Relaxed structures from a DFT study of Co at the Σ5 (310)[001] symmetric tilt grain boundary in fcc Ir

They can include metastable forms and reference structures, such as a clean host or a free molecule. Learned potentials proposed many of the starting structures, and made any amorphous part.

A periodic cell (CoIr175, net moment 2.3 μB), relaxed in r2SCAN with the first 24 atoms held:
176
Lattice="7.69 6.0794 0 -7.69 6.0794 0 0 0 27.5599" pbc="T T T"
Ir -0.961 2.527 0.591
Ir 2.884 2.526 0.591
Ir -0.961 8.606 0.591
Ir 2.884 8.606 0.591
Ir -6.729 6.672 1.089
Ir -2.884 6.672 1.089
Ir 0.961 6.672 1.089
Ir 4.806 6.672 1.089
Ir -4.806 4.866 1.811
Ir -0.961 4.866 1.811
Ir 2.884 4.866 1.811
Ir -0.961 10.945 1.811
Ir -0.961 1.826 25.749
Ir -4.806 7.905 25.749
Ir -0.961 7.905 25.749
Ir 2.884 7.905 25.749
Ir -2.884 3.633 26.471
Ir 0.961 3.632 26.471
Ir -2.884 9.712 26.471
Ir 0.961 9.712 26.471
Ir -4.806 5.566 26.968
Ir -0.961 5.566 26.968
Ir 2.884 5.566 26.968
Ir 6.729 5.566 26.968
Ir -2.883 3.019 2.316
Ir 0.962 3.018 2.315
Ir -2.883 9.098 2.317
Ir 0.962 9.098 2.315
Ir -0.962 1.224 2.915
Ir -4.806 7.305 2.916
Ir -0.962 7.304 2.916
Ir 2.884 7.303 2.915
Ir 4.805 5.449 3.548
Ir -6.73 5.452 3.54
Ir -2.885 5.452 3.541
Ir 0.959 5.452 3.54
Ir -0.964 3.64 4.188
Ir 2.881 3.641 4.189
Ir -0.963 9.721 4.189
Ir 2.882 9.719 4.188
Ir 0.961 1.829 4.757
Ir -2.885 7.907 4.761
Ir 0.959 7.908 4.756
Ir 4.805 7.907 4.758
Ir -4.807 6.076 5.362
Ir -0.962 6.076 5.362
Ir 2.878 6.079 5.362
Ir 6.732 6.079 5.362
Ir -2.885 4.262 5.982
Ir 0.961 4.259 5.98
Ir 4.804 4.262 5.984
Ir 0.958 10.338 5.98
Ir -0.963 2.421 6.606
Ir 2.883 2.421 6.609
Ir -0.963 8.5 6.609
Ir 2.882 8.5 6.605
Ir -6.731 6.704 7.174
Ir -2.886 6.706 7.186
Ir 0.96 6.705 7.175
Ir 4.804 6.707 7.183
Ir -4.806 4.864 7.806
Ir -0.965 4.864 7.806
Ir 2.881 4.861 7.806
Ir -0.961 10.941 7.806
Ir -2.886 3.052 8.427
Ir 0.957 3.051 8.422
Ir -2.886 9.119 8.432
Ir 0.959 9.13 8.423
Ir -0.962 1.215 9.027
Ir -4.803 7.298 9.034
Ir -0.97 7.298 9.035
Ir 2.878 7.294 9.027
Ir -6.726 5.486 9.592
Ir -2.886 5.508 9.607
Ir 0.954 5.485 9.591
Ir 4.804 5.475 9.598
Ir -0.964 3.677 10.243
Ir 2.892 3.655 10.242
Ir -0.974 9.734 10.242
Ir 2.882 9.757 10.242
Co -2.888 7.903 10.843
Ir 0.968 1.82 10.865
Ir 0.948 7.9 10.865
Ir 4.803 7.9 10.869
Ir -4.793 6.127 11.464
Ir -0.984 6.127 11.464
Ir 2.875 6.104 11.462
Ir 6.729 6.103 11.462
Ir 4.802 4.228 11.95
Ir -2.888 4.273 11.971
Ir 0.957 4.263 11.971
Ir 0.956 10.342 11.971
Ir -0.968 2.446 12.686
Ir 2.898 2.455 12.663
Ir -0.981 8.535 12.665
Ir 2.884 8.525 12.686
Ir -6.73 6.599 13.186
Ir -2.888 6.635 13.159
Ir 0.956 6.598 13.187
Ir 4.803 6.569 13.181
Ir -2.884 3.541 14.366
Ir 0.966 3.536 14.364
Ir -2.885 9.615 14.361
Ir 0.954 9.615 14.364
Ir -4.814 5.47 14.855
Ir -0.959 5.471 14.855
Ir 2.88 5.47 14.861
Ir 6.727 5.47 14.861
Ir 0.958 1.201 15.59
Ir -2.888 7.275 15.581
Ir 0.957 7.281 15.59
Ir 4.802 7.28 15.582
Ir -0.964 3.05 16.088
Ir 2.881 3.049 16.092
Ir -0.965 9.128 16.092
Ir 2.881 9.129 16.088
Ir -2.887 4.846 16.684
Ir 0.958 4.844 16.688
Ir 4.803 4.844 16.685
Ir 0.958 10.924 16.688
Ir -4.807 6.697 17.314
Ir -0.965 6.697 17.314
Ir 2.882 6.699 17.315
Ir 6.725 6.699 17.315
Ir -2.884 2.431 17.961
Ir 0.961 2.431 17.964
Ir -2.884 8.509 17.961
Ir 0.96 8.51 17.964
Ir -4.808 4.244 18.53
Ir -0.964 4.244 18.531
Ir 2.882 4.245 18.53
Ir -0.963 10.324 18.53
Ir -6.732 6.075 19.134
Ir -2.886 6.075 19.134
Ir 0.959 6.075 19.134
Ir 4.803 6.075 19.134
Ir -0.963 1.812 19.753
Ir -4.807 7.891 19.753
Ir -0.962 7.891 19.753
Ir 2.883 7.891 19.754
Ir -2.886 3.654 20.381
Ir 0.959 3.654 20.381
Ir -2.885 9.733 20.379
Ir 0.96 9.734 20.381
Ir 2.883 5.449 20.952
Ir 6.728 5.45 20.952
Ir -4.807 5.45 20.952
Ir -0.962 5.45 20.952
Ir 0.959 1.213 21.579
Ir -2.885 7.292 21.579
Ir 0.96 7.292 21.579
Ir 4.804 7.292 21.579
Ir -0.961 3.029 22.198
Ir 2.884 3.029 22.198
Ir -0.961 9.108 22.198
Ir 2.884 9.109 22.198
Ir -2.884 4.86 22.802
Ir 0.961 4.86 22.802
Ir 4.806 4.86 22.801
Ir 0.961 10.94 22.802
Ir -4.808 6.674 23.37
Ir -0.963 6.673 23.37
Ir 2.882 6.673 23.37
Ir 6.727 6.673 23.37
Ir -2.884 2.406 24.018
Ir 0.961 2.406 24.018
Ir -2.884 8.486 24.018
Ir 0.961 8.486 24.018
Ir -4.805 4.26 24.644
Ir -0.96 4.26 24.644
Ir 2.885 4.26 24.644
Ir -0.961 10.339 24.644
Ir -6.728 6.055 25.243
Ir -2.883 6.055 25.243
Ir 0.962 6.055 25.243
Ir 4.807 6.054 25.243

A periodic cell (CoIr175, net moment 2.3 μB), relaxed in r2SCAN with the first 24 atoms held:
176
Lattice="7.69 6.0794 0 -7.69 6.0794 0 0 0 27.5599" pbc="T T T"
Ir -0.961 2.527 0.591
Ir 2.884 2.526 0.591
Ir -0.961 8.606 0.591
Ir 2.884 8.606 0.591
Ir -6.729 6.672 1.089
Ir -2.884 6.672 1.089
Ir 0.961 6.672 1.089
Ir 4.806 6.672 1.089
Ir -4.806 4.866 1.811
Ir -0.961 4.866 1.811
Ir 2.884 4.866 1.811
Ir -0.961 10.945 1.811
Ir -0.961 1.826 25.749
Ir -4.806 7.905 25.749
Ir -0.961 7.905 25.749
Ir 2.884 7.905 25.749
Ir -2.884 3.633 26.471
Ir 0.961 3.632 26.471
Ir -2.884 9.712 26.471
Ir 0.961 9.712 26.471
Ir -4.806 5.566 26.968
Ir -0.961 5.566 26.968
Ir 2.884 5.566 26.968
Ir 6.729 5.566 26.968
Ir -2.883 3.014 2.32
Ir 0.962 3.017 2.318
Ir -2.883 9.095 2.317
Ir 0.962 9.096 2.317
Ir -0.959 1.221 2.916
Ir -4.806 7.301 2.916
Ir -0.961 7.301 2.916
Ir 2.882 7.3 2.916
Ir -6.731 5.447 3.543
Ir -2.886 5.447 3.543
Ir 0.96 5.447 3.543
Ir 4.805 5.449 3.544
Ir -0.964 3.634 4.191
Ir 2.882 3.636 4.191
Ir -0.963 9.715 4.191
Ir 2.883 9.713 4.191
Ir 0.961 1.822 4.76
Ir -2.884 7.902 4.76
Ir 0.96 7.901 4.759
Ir 4.805 7.9 4.77
Ir -4.807 6.069 5.362
Ir -0.962 6.069 5.362
Ir 2.884 6.07 5.364
Ir 6.726 6.07 5.364
Ir -2.885 4.252 5.983
Ir 0.96 4.255 5.981
Ir 4.804 4.251 5.985
Ir 0.959 10.334 5.981
Ir -0.958 2.413 6.616
Ir 2.882 2.413 6.61
Ir -0.963 8.492 6.61
Ir 2.877 8.492 6.616
Ir -6.731 6.692 7.181
Ir -2.886 6.698 7.182
Ir 0.96 6.692 7.181
Ir 4.804 6.691 7.189
Ir -4.807 4.854 7.806
Ir -0.964 4.854 7.806
Ir 2.884 4.851 7.814
Ir -0.965 10.929 7.814
Ir -2.887 3.04 8.435
Ir 0.952 3.035 8.419
Ir -2.887 9.12 8.439
Ir 0.965 9.114 8.419
Ir -0.965 1.2 9.034
Ir -4.809 7.289 9.029
Ir -0.965 7.288 9.029
Ir 2.882 7.28 9.034
Ir -6.732 5.472 9.597
Ir -2.886 5.48 9.601
Ir 0.96 5.472 9.597
Ir 4.804 5.456 9.615
Ir -0.963 3.656 10.246
Ir 2.88 9.735 10.246
Ir 2.889 3.658 10.269
Ir -0.971 9.737 10.269
Ir 0.965 1.812 10.871
Ir -2.887 7.904 10.873
Ir 0.95 7.892 10.871
Ir 4.802 7.865 10.886
Ir -4.812 6.095 11.464
Ir -0.965 6.095 11.465
Ir 2.873 6.088 11.461
Ir 6.73 6.087 11.462
Co 4.802 4.237 11.93
Ir -2.888 4.242 11.967
Ir 0.964 4.244 11.971
Ir 0.949 10.324 11.972
Ir -0.972 2.427 12.704
Ir 2.889 2.438 12.699
Ir -0.973 8.516 12.699
Ir 2.887 8.506 12.705
Ir 4.803 6.49 13.169
Ir -6.728 6.59 13.188
Ir -2.888 6.586 13.181
Ir 0.954 6.589 13.188
Ir -2.885 9.681 14.292
Ir -2.885 3.566 14.368
Ir 0.957 3.555 14.371
Ir 0.964 9.634 14.371
Ir 2.872 5.485 14.85
Ir 6.735 5.485 14.85
Ir -4.811 5.49 14.863
Ir -0.963 5.49 14.862
Ir 0.958 1.217 15.586
Ir -2.887 7.315 15.57
Ir 0.957 7.296 15.585
Ir 4.802 7.296 15.563
Ir -0.967 3.066 16.087
Ir 2.89 3.071 16.07
Ir 2.883 9.145 16.087
Ir -0.974 9.151 16.07
Ir -2.887 4.868 16.688
Ir 0.957 4.861 16.689
Ir 4.803 4.861 16.674
Ir 0.958 10.94 16.689
Ir -4.805 6.718 17.308
Ir -0.967 6.718 17.308
Ir 2.884 6.711 17.306
Ir 6.724 6.712 17.306
Ir -2.885 2.446 17.955
Ir 0.964 2.447 17.957
Ir -2.884 8.528 17.955
Ir 0.957 8.527 17.957
Ir -4.808 4.258 18.528
Ir -0.964 4.258 18.528
Ir 2.883 4.258 18.523
Ir -0.965 10.338 18.523
Ir -6.731 6.089 19.13
Ir -2.887 6.09 19.131
Ir 0.958 6.089 19.13
Ir 4.803 6.088 19.126
Ir -0.961 1.824 19.747
Ir -4.807 7.904 19.749
Ir -0.963 7.904 19.749
Ir 2.881 7.903 19.747
Ir -2.885 3.665 20.376
Ir 0.96 3.666 20.377
Ir -2.886 9.745 20.377
Ir 0.959 9.745 20.377
Ir -4.807 5.461 20.949
Ir -0.962 5.461 20.949
Ir 2.883 5.46 20.947
Ir 6.728 5.46 20.947
Ir 0.96 1.222 21.576
Ir -2.885 7.302 21.577
Ir 0.959 7.302 21.576
Ir 4.805 7.301 21.573
Ir -0.961 3.036 22.195
Ir 2.884 3.037 22.196
Ir -0.961 9.116 22.196
Ir 2.884 9.116 22.195
Ir -2.884 4.866 22.799
Ir 0.961 4.867 22.8
Ir 4.806 4.867 22.799
Ir 0.961 10.946 22.799
Ir -4.808 6.679 23.369
Ir -0.963 6.679 23.369
Ir 2.882 6.679 23.367
Ir 6.727 6.679 23.367
Ir -2.884 2.411 24.016
Ir 0.961 2.411 24.017
Ir -2.884 8.49 24.017
Ir 0.961 8.49 24.017
Ir -4.806 4.263 24.643
Ir -0.96 4.263 24.642
Ir 2.885 4.263 24.643
Ir -0.96 10.342 24.643
Ir -6.728 6.057 25.242
Ir -2.883 6.057 25.242
Ir 0.962 6.057 25.242
Ir 4.807 6.057 25.241

A periodic cell (CoIr175, net moment 2.9 μB), relaxed in r2SCAN with the first 24 atoms held:
176
Lattice="7.69 6.0794 0 -7.69 6.0794 0 0 0 27.5599" pbc="T T T"
Ir -0.961 2.527 0.591
Ir 2.884 2.526 0.591
Ir -0.961 8.606 0.591
Ir 2.884 8.606 0.591
Ir -6.729 6.672 1.089
Ir -2.884 6.672 1.089
Ir 0.961 6.672 1.089
Ir 4.806 6.672 1.089
Ir -4.806 4.866 1.811
Ir -0.961 4.866 1.811
Ir 2.884 4.866 1.811
Ir -0.961 10.945 1.811
Ir -0.961 1.826 25.749
Ir -4.806 7.905 25.749
Ir -0.961 7.905 25.749
Ir 2.884 7.905 25.749
Ir -2.884 3.633 26.471
Ir 0.961 3.632 26.471
Ir -2.884 9.712 26.471
Ir 0.961 9.712 26.471
Ir -4.806 5.566 26.968
Ir -0.961 5.566 26.968
Ir 2.884 5.566 26.968
Ir 6.729 5.566 26.968
Ir -2.882 3.016 2.318
Ir 0.961 3.016 2.317
Ir -2.883 9.097 2.315
Ir 0.962 9.097 2.315
Ir -0.961 1.219 2.921
Ir -4.805 7.302 2.914
Ir -0.961 7.302 2.915
Ir 2.883 7.302 2.914
Ir -6.73 5.45 3.541
Ir -2.885 5.449 3.541
Ir 0.96 5.449 3.541
Ir 4.804 5.45 3.541
Ir -0.963 3.637 4.188
Ir 2.882 3.637 4.186
Ir -0.963 9.716 4.189
Ir 2.881 9.716 4.186
Ir 0.967 1.827 4.763
Ir -2.884 7.904 4.759
Ir 0.959 7.903 4.759
Ir 4.798 7.906 4.764
Ir -4.808 6.07 5.36
Ir -0.962 6.072 5.361
Ir 2.884 6.07 5.36
Ir 6.728 6.075 5.355
Ir -2.886 4.255 5.978
Ir 0.96 4.256 5.979
Ir 4.807 4.256 5.982
Ir 0.957 10.335 5.983
Ir -0.963 2.415 6.608
Ir 2.886 2.415 6.605
Ir -0.963 8.498 6.615
Ir 2.88 8.494 6.605
Ir -6.73 6.695 7.177
Ir -2.884 6.698 7.179
Ir 0.957 6.698 7.179
Ir 4.804 6.695 7.178
Ir -4.812 4.858 7.805
Ir -0.963 4.855 7.804
Ir 2.885 4.858 7.805
Ir -0.963 10.929 7.809
Ir -2.89 3.038 8.423
Ir 0.961 3.038 8.423
Ir -2.882 9.118 8.428
Ir 0.955 9.117 8.427
Ir -0.964 1.194 9.026
Ir -4.807 7.286 9.024
Ir -0.964 7.305 9.033
Ir 2.88 7.286 9.024
Ir -6.751 5.46 9.593
Ir -2.887 5.477 9.591
Ir 0.961 5.476 9.591
Ir 4.825 5.46 9.593
Ir -0.964 3.66 10.239
Ir 2.897 3.662 10.239
Ir 2.865 9.742 10.239
Co -0.964 9.734 10.271
Ir 0.961 1.804 10.864
Ir -2.873 7.902 10.863
Ir 0.943 7.902 10.863
Ir 4.8 7.884 10.865
Ir -4.814 6.093 11.463
Ir -0.965 6.11 11.46
Ir 2.883 6.093 11.463
Ir 6.725 6.092 11.454
Ir 4.812 4.24 11.948
Ir 0.946 10.319 11.948
Ir -2.893 4.245 11.963
Ir 0.961 4.245 11.963
Ir -0.964 2.429 12.688
Ir 2.882 2.434 12.69
Ir -0.965 8.511 12.684
Ir 2.879 8.513 12.69
Ir -6.736 6.578 13.183
Ir -2.894 6.581 13.185
Ir 0.965 6.582 13.185
Ir 4.807 6.578 13.183
Ir -2.883 3.55 14.366
Ir 0.959 3.55 14.366
Ir -2.881 9.631 14.359
Ir 0.956 9.631 14.359
Ir -4.811 5.482 14.864
Ir -0.964 5.481 14.863
Ir 2.882 5.482 14.865
Ir 6.726 5.482 14.864
Ir 0.957 1.21 15.584
Ir -2.887 7.292 15.583
Ir 0.958 7.292 15.583
Ir 4.803 7.29 15.584
Ir -0.964 3.061 16.091
Ir 2.882 3.061 16.086
Ir -0.964 9.138 16.087
Ir 2.879 9.14 16.086
Ir -2.888 4.855 16.689
Ir 0.959 4.855 16.689
Ir 4.803 4.854 16.688
Ir 0.957 10.934 16.689
Ir -4.808 6.708 17.314
Ir -0.963 6.708 17.313
Ir 2.881 6.708 17.314
Ir 6.726 6.707 17.314
Ir -2.885 2.44 17.962
Ir 0.961 2.44 17.962
Ir -2.884 8.519 17.962
Ir 0.961 8.519 17.962
Ir -4.808 4.252 18.53
Ir -0.964 4.252 18.531
Ir 2.882 4.252 18.53
Ir -0.963 10.331 18.531
Ir -6.732 6.083 19.134
Ir -2.886 6.083 19.134
Ir 0.959 6.083 19.134
Ir 4.803 6.083 19.134
Ir -0.962 1.819 19.753
Ir -4.807 7.898 19.753
Ir -0.962 7.898 19.753
Ir 2.883 7.898 19.753
Ir -2.885 3.66 20.381
Ir 0.959 3.661 20.381
Ir -2.885 9.74 20.381
Ir 0.96 9.74 20.381
Ir -4.807 5.456 20.952
Ir -0.962 5.456 20.952
Ir 2.883 5.456 20.952
Ir 6.728 5.456 20.952
Ir 0.96 1.218 21.579
Ir -2.885 7.298 21.579
Ir 0.959 7.298 21.579
Ir 4.805 7.297 21.579
Ir -0.961 3.033 22.198
Ir 2.884 3.033 22.198
Ir -0.961 9.113 22.198
Ir 2.884 9.113 22.198
Ir -2.884 4.864 22.802
Ir 0.961 4.864 22.802
Ir 4.806 4.864 22.802
Ir 0.961 10.943 22.802
Ir -4.808 6.677 23.37
Ir -0.963 6.677 23.371
Ir 2.882 6.677 23.37
Ir 6.727 6.676 23.37
Ir -2.884 2.409 24.018
Ir 0.961 2.409 24.018
Ir -2.884 8.488 24.019
Ir 0.961 8.488 24.019
Ir -4.806 4.262 24.644
Ir -0.96 4.261 24.644
Ir 2.885 4.262 24.644
Ir -0.96 10.341 24.644
Ir -6.728 6.056 25.243
Ir -2.883 6.056 25.243
Ir 0.962 6.056 25.243
Ir 4.807 6.056 25.243

A periodic cell (CoIr175, net moment 2.4 μB), relaxed in r2SCAN with the first 24 atoms held:
176
Lattice="7.69 6.0794 0 -7.69 6.0794 0 0 0 27.5599" pbc="T T T"
Ir -0.961 2.527 0.591
Ir 2.884 2.526 0.591
Ir -0.961 8.606 0.591
Ir 2.884 8.606 0.591
Ir -6.729 6.672 1.089
Ir -2.884 6.672 1.089
Ir 0.961 6.672 1.089
Ir 4.806 6.672 1.089
Ir -4.806 4.866 1.811
Ir -0.961 4.866 1.811
Ir 2.884 4.866 1.811
Ir -0.961 10.945 1.811
Ir -0.961 1.826 25.749
Ir -4.806 7.905 25.749
Ir -0.961 7.905 25.749
Ir 2.884 7.905 25.749
Ir -2.884 3.633 26.471
Ir 0.961 3.632 26.471
Ir -2.884 9.712 26.471
Ir 0.961 9.712 26.471
Ir -4.806 5.566 26.968
Ir -0.961 5.566 26.968
Ir 2.884 5.566 26.968
Ir 6.729 5.566 26.968
Ir -2.883 3.018 2.316
Ir 0.962 3.018 2.316
Ir -2.884 9.097 2.316
Ir 0.963 9.097 2.316
Ir -0.962 1.224 2.915
Ir -4.806 7.303 2.914
Ir -0.961 7.303 2.915
Ir 2.884 7.303 2.914
Ir -6.731 5.451 3.541
Ir -2.886 5.45 3.541
Ir 0.96 5.45 3.541
Ir 4.805 5.451 3.542
Ir -0.963 3.639 4.189
Ir 2.881 3.638 4.188
Ir -0.963 9.716 4.193
Ir 2.882 9.718 4.189
Ir 0.961 1.826 4.758
Ir -2.886 7.906 4.758
Ir 0.961 7.906 4.758
Ir 4.804 7.906 4.758
Ir -4.806 6.075 5.36
Ir -0.962 6.075 5.361
Ir 2.881 6.075 5.36
Ir 6.727 6.075 5.36
Ir -2.884 4.258 5.981
Ir 0.958 4.258 5.981
Ir 4.799 4.261 5.985
Ir 0.964 10.341 5.985
Ir -0.962 2.417 6.608
Ir 2.884 2.417 6.609
Ir -0.963 8.503 6.594
Ir 2.88 8.496 6.609
Ir -6.729 6.701 7.177
Ir -2.882 6.703 7.183
Ir 0.955 6.703 7.183
Ir 4.801 6.701 7.177
Ir -4.802 4.861 7.807
Ir -0.963 4.86 7.814
Ir 2.877 4.861 7.807
Ir -0.963 10.944 7.81
Ir -2.885 3.044 8.424
Ir 0.957 3.045 8.424
Ir -2.884 9.121 8.425
Ir 0.955 9.122 8.426
Ir -0.964 1.21 9.025
Ir -4.805 7.294 9.028
Ir -0.964 7.285 9.039
Ir 2.877 7.294 9.028
Ir -6.728 5.477 9.594
Ir -2.872 5.48 9.605
Ir 0.946 5.48 9.604
Ir 4.801 5.477 9.594
Ir 2.876 3.668 10.241
Ir 2.886 9.747 10.241
Ir -0.964 3.666 10.254
Ir -0.964 9.735 10.251
Ir 0.962 1.817 10.866
Ir -2.865 7.884 10.87
Ir 0.934 7.883 10.87
Ir 4.797 7.897 10.865
Ir -4.794 6.103 11.469
Co -0.966 6.115 11.461
Ir 2.863 6.103 11.468
Ir 6.724 6.101 11.462
Ir -2.888 4.263 11.97
Ir 0.956 4.263 11.97
Ir 4.797 4.252 11.97
Ir 0.96 10.331 11.97
Ir 2.888 2.445 12.69
Ir -0.965 2.455 12.678
Ir -0.966 8.533 12.696
Ir 2.872 8.524 12.691
Ir -6.729 6.592 13.184
Ir -2.854 6.587 13.163
Ir 0.924 6.587 13.164
Ir 4.799 6.592 13.184
Ir -2.884 3.545 14.369
Ir 0.959 3.546 14.368
Ir -2.889 9.624 14.368
Ir 0.964 9.623 14.368
Ir -0.963 5.477 14.849
Ir -4.805 5.475 14.859
Ir 2.878 5.475 14.858
Ir 6.727 5.482 14.862
Ir 0.958 1.206 15.586
Ir -2.881 7.281 15.577
Ir 0.952 7.281 15.577
Ir 4.802 7.286 15.587
Ir -0.964 3.055 16.093
Ir 2.88 3.054 16.089
Ir -0.964 9.134 16.084
Ir 2.882 9.133 16.089
Ir -2.887 4.849 16.689
Ir 0.958 4.849 16.689
Ir 4.801 4.85 16.687
Ir 0.959 10.93 16.687
Ir -4.805 6.703 17.311
Ir -0.964 6.7 17.312
Ir 2.879 6.703 17.311
Ir 6.727 6.702 17.316
Ir -2.884 2.435 17.963
Ir 0.961 2.435 17.963
Ir -2.884 8.514 17.959
Ir 0.961 8.514 17.959
Ir -4.809 4.248 18.53
Ir -0.963 4.248 18.531
Ir 2.882 4.248 18.53
Ir -0.963 10.327 18.526
Ir -6.731 6.079 19.134
Ir -2.886 6.079 19.134
Ir 0.958 6.079 19.134
Ir 4.803 6.079 19.134
Ir -0.962 1.815 19.753
Ir -4.806 7.894 19.753
Ir -0.962 7.894 19.752
Ir 2.882 7.894 19.753
Ir -2.886 3.657 20.381
Ir 0.96 3.657 20.381
Ir -2.886 9.736 20.378
Ir 0.96 9.736 20.378
Ir -4.807 5.453 20.952
Ir -0.962 5.453 20.952
Ir 2.883 5.453 20.952
Ir 6.728 5.452 20.951
Ir 0.96 1.216 21.579
Ir -2.885 7.295 21.579
Ir 0.959 7.295 21.579
Ir 4.804 7.295 21.579
Ir -0.961 3.031 22.199
Ir 2.884 3.031 22.198
Ir -0.961 9.11 22.197
Ir 2.884 9.11 22.198
Ir -2.884 4.862 22.802
Ir 0.961 4.862 22.802
Ir 4.806 4.862 22.801
Ir 0.961 10.941 22.801
Ir -4.808 6.675 23.37
Ir -0.963 6.675 23.37
Ir 2.882 6.675 23.37
Ir 6.727 6.675 23.37
Ir -2.884 2.407 24.018
Ir 0.961 2.407 24.018
Ir -2.884 8.487 24.018
Ir 0.961 8.487 24.018
Ir -4.805 4.26 24.644
Ir -0.96 4.261 24.644
Ir 2.885 4.261 24.644
Ir -0.96 10.34 24.643
Ir -6.728 6.055 25.242
Ir -2.883 6.055 25.243
Ir 0.962 6.055 25.243
Ir 4.807 6.055 25.242

A periodic cell (CoIr175, net moment 2.5 μB), relaxed in r2SCAN with the first 24 atoms held:
176
Lattice="7.69 6.0794 0 -7.69 6.0794 0 0 0 27.5599" pbc="T T T"
Ir -0.961 2.527 0.591
Ir 2.884 2.526 0.591
Ir -0.961 8.606 0.591
Ir 2.884 8.606 0.591
Ir -6.729 6.672 1.089
Ir -2.884 6.672 1.089
Ir 0.961 6.672 1.089
Ir 4.806 6.672 1.089
Ir -4.806 4.866 1.811
Ir -0.961 4.866 1.811
Ir 2.884 4.866 1.811
Ir -0.961 10.945 1.811
Ir -0.961 1.826 25.749
Ir -4.806 7.905 25.749
Ir -0.961 7.905 25.749
Ir 2.884 7.905 25.749
Ir -2.884 3.633 26.471
Ir 0.961 3.632 26.471
Ir -2.884 9.712 26.471
Ir 0.961 9.712 26.471
Ir -4.806 5.566 26.968
Ir -0.961 5.566 26.968
Ir 2.884 5.566 26.968
Ir 6.729 5.566 26.968
Ir -2.882 3.017 2.317
Ir 0.961 3.017 2.317
Ir -2.883 9.098 2.314
Ir 0.962 9.098 2.314
Ir -0.961 1.221 2.92
Ir -4.806 7.303 2.913
Ir -0.961 7.302 2.914
Ir 2.883 7.303 2.913
Ir -6.729 5.45 3.539
Ir 4.804 5.45 3.54
Ir -2.885 5.45 3.541
Ir 0.959 5.45 3.541
Ir -0.964 3.638 4.189
Ir 2.882 3.637 4.188
Ir -0.963 9.718 4.188
Ir 2.882 9.717 4.188
Ir 0.961 1.826 4.758
Ir -2.883 7.905 4.757
Ir 0.959 7.905 4.757
Ir 4.804 7.905 4.758
Ir -4.805 6.074 5.358
Ir -0.962 6.074 5.359
Ir 2.881 6.074 5.358
Ir 6.728 6.072 5.366
Ir -2.886 4.258 5.979
Ir 0.96 4.258 5.98
Ir 4.804 4.259 5.978
Ir 0.96 10.339 5.978
Ir -0.963 2.416 6.606
Ir 2.887 2.419 6.605
Ir -0.963 8.497 6.608
Ir 2.877 8.498 6.605
Ir -6.721 6.704 7.182
Ir -2.884 6.7 7.178
Ir 0.958 6.7 7.178
Ir 4.794 6.704 7.182
Ir -4.811 4.857 7.804
Ir -0.963 4.857 7.804
Ir 2.885 4.858 7.804
Ir -0.963 10.948 7.788
Ir -2.89 3.042 8.419
Ir 0.961 3.042 8.419
Ir -2.88 9.126 8.429
Ir 0.951 9.126 8.43
Ir -0.964 1.213 9.029
Ir -4.801 7.293 9.028
Ir -0.965 7.294 9.035
Ir 2.874 7.293 9.027
Ir -6.735 5.476 9.596
Ir -2.885 5.48 9.595
Ir 0.958 5.48 9.595
Ir 4.808 5.476 9.597
Ir -0.964 3.645 10.234
Ir 2.881 3.667 10.239
Ir 2.882 9.746 10.239
Ir -0.963 9.748 10.264
Ir 0.96 1.809 10.865
Ir -2.867 7.892 10.875
Ir 0.937 7.891 10.876
Ir 4.8 7.889 10.865
Ir -0.966 6.077 11.444
Ir -4.807 6.094 11.47
Ir 2.875 6.095 11.47
Ir 6.724 6.087 11.472
Ir 0.951 4.25 11.967
Ir -2.883 4.251 11.967
Ir 4.79 4.251 11.978
Ir 0.967 10.329 11.978
Ir -0.964 2.443 12.69
Ir 2.89 2.436 12.683
Ir 2.87 8.515 12.683
Co -0.965 8.534 12.776
Ir -6.726 6.596 13.191
Ir -2.88 6.596 13.184
Ir 0.952 6.594 13.184
Ir 4.797 6.596 13.191
Ir -2.883 3.545 14.368
Ir 0.959 3.545 14.368
Ir -2.901 9.624 14.362
Ir 0.976 9.624 14.362
Ir -4.807 5.479 14.864
Ir -0.964 5.485 14.854
Ir 2.879 5.479 14.865
Ir 6.726 5.471 14.854
Ir 0.955 1.207 15.592
Ir -2.887 7.288 15.581
Ir 0.957 7.288 15.581
Ir 4.805 7.287 15.592
Ir -0.964 3.057 16.095
Ir 2.873 3.054 16.099
Ir -0.965 9.138 16.072
Ir 2.889 9.133 16.099
Ir -2.885 4.854 16.69
Ir 0.956 4.854 16.69
Ir 4.802 4.851 16.689
Ir 0.96 10.93 16.689
Ir -4.807 6.704 17.316
Ir -0.964 6.705 17.314
Ir 2.88 6.704 17.316
Ir 6.726 6.702 17.319
Ir -2.885 2.438 17.966
Ir 0.961 2.438 17.966
Ir -2.882 8.517 17.96
Ir 0.958 8.517 17.96
Ir -0.963 4.25 18.533
Ir -4.809 4.25 18.532
Ir 2.882 4.251 18.533
Ir -0.963 10.33 18.531
Ir -6.731 6.08 19.137
Ir -2.886 6.081 19.135
Ir 0.958 6.082 19.135
Ir 4.803 6.08 19.137
Ir -0.962 1.817 19.754
Ir -4.806 7.897 19.755
Ir -0.962 7.897 19.753
Ir 2.882 7.897 19.755
Ir -2.885 3.659 20.383
Ir 0.96 3.659 20.383
Ir -2.886 9.739 20.381
Ir 0.96 9.739 20.381
Ir -4.806 5.454 20.954
Ir -0.962 5.454 20.953
Ir 2.882 5.454 20.954
Ir 6.728 5.454 20.953
Ir 0.961 1.217 21.58
Ir -2.885 7.296 21.58
Ir 0.959 7.296 21.58
Ir 4.803 7.296 21.58
Ir -0.961 3.032 22.199
Ir 2.884 3.032 22.199
Ir -0.961 9.112 22.198
Ir 2.884 9.112 22.199
Ir -2.884 4.863 22.803
Ir 0.961 4.863 22.803
Ir 4.806 4.863 22.803
Ir 0.961 10.943 22.803
Ir -4.808 6.676 23.371
Ir -0.963 6.676 23.371
Ir 2.882 6.676 23.371
Ir 6.727 6.675 23.37
Ir -2.884 2.408 24.019
Ir 0.961 2.408 24.019
Ir -2.884 8.488 24.019
Ir 0.961 8.488 24.019
Ir -4.805 4.261 24.644
Ir -0.961 4.261 24.645
Ir 2.884 4.261 24.645
Ir -0.96 10.341 24.644
Ir -6.728 6.056 25.243
Ir -2.883 6.056 25.244
Ir 0.962 6.056 25.244
Ir 4.807 6.055 25.243
